Relaxed point defects in Si3N4 (P31c)

Each is one defect in a periodic cell, named by the atoms that it adds and removes. Nearby atoms may have rearranged, and its site needn't be the most stable one. Unless it was free, the lattice is the bulk crystal's, which may come from another functional.

One interstitial Se atom (N48SeSi36), relaxed in r2SCAN with the lattice free:
85
Lattice="3.8891 -6.7361 -5.6398 -7.7782 0 -5.6398 3.8891 6.7361 -5.6398" pbc="T T T"
N 0.01 0.005 -15.277
N -1.18 -2.634 -12.56
N 2.806 0.26 -12.588
Si 0.293 -1.712 -12.462
N -0.036 -0.014 -12.471
Si -1.659 0.576 -12.453
Si 1.275 1.108 -12.477
N -1.723 2.324 -12.542
Si -2.329 -2.903 -11.283
Si 3.675 -0.511 -11.27
Si -1.331 3.452 -11.261
N -2.676 -4.597 -11.074
N 1.229 -2.119 -11.074
N 5.401 -0.174 -11.131
N -2.482 -0.037 -11.072
N 1.021 2.147 -11.131
N -2.624 4.62 -11.072
Se 3.881 2.251 -10.689
N 2.712 -4.093 -9.748
N -1.708 -2.325 -9.748
N 2.853 -0.366 -9.708
N -4.917 -0.285 -9.72
N -1.192 2.636 -9.72
N 2.129 4.449 -9.708
Si -3.555 -5.026 -9.643
Si 1.297 -1.143 -9.643
Si -1.653 -0.587 -9.64
Si 6.167 -0.603 -9.645
N -0.017 -0.01 -9.637
Si 0.267 1.698 -9.645
Si -2.562 5.613 -9.64
N -3.897 2.251 -8.756
N -0.008 -4.485 -8.725
N 3.881 2.251 -8.74
Si -0.24 -6.184 -8.456
Si 1.578 -3.837 -8.456
Si -1.364 -3.436 -8.456
Si 3.65 0.473 -8.427
Si -4.107 0.564 -8.449
Si -2.332 2.913 -8.449
Si 5.536 2.94 -8.427
Si -5.253 3.275 -8.449
Si 2.456 3.339 -8.427
N -2.629 -4.622 -8.253
N 1.184 -2.148 -8.253
N -2.462 0.04 -8.252
N 5.314 0.037 -8.271
N 1.247 2.116 -8.271
N -2.7 4.6 -8.252
N 2.253 -4.421 -6.948
N -1.194 -2.559 -6.948
N -4.915 0.311 -6.92
N 2.857 0.331 -6.902
N -1.708 2.339 -6.92
N 2.73 4.097 -6.902
Si 2.284 -6.171 -6.838
Si 0.305 -1.657 -6.838
N -0.011 0.04 -6.831
Si -1.646 0.603 -6.822
Si -6.45 1.125 -6.822
Si 1.311 1.15 -6.813
Si 4.212 5.027 -6.813
N 3.874 -2.256 -5.941
N -3.88 -2.238 -5.941
N -0.019 4.51 -5.941
Si 2.487 -3.283 -5.63
Si -2.298 -2.926 -5.63
Si -4.108 -0.55 -5.643
Si 3.638 -0.573 -5.621
Si -1.367 3.469 -5.643
Si 1.557 3.873 -5.621
N 1.332 -1.957 -5.492
N -2.466 -0.004 -5.434
N 1.192 2.169 -5.432
N 2.772 -4.067 -4.068
N -4.918 -0.301 -4.108
N 2.195 4.401 -4.08
Si 1.32 -1.079 -4.005
Si -1.656 -0.55 -4.003
N -0.017 0.021 -3.997
Si 0.301 1.726 -4
N 1.192 -2.137 -2.631
N -2.469 0.049 -2.613
N 1.248 2.113 -2.613
N 0.023 -0.009 -1.192
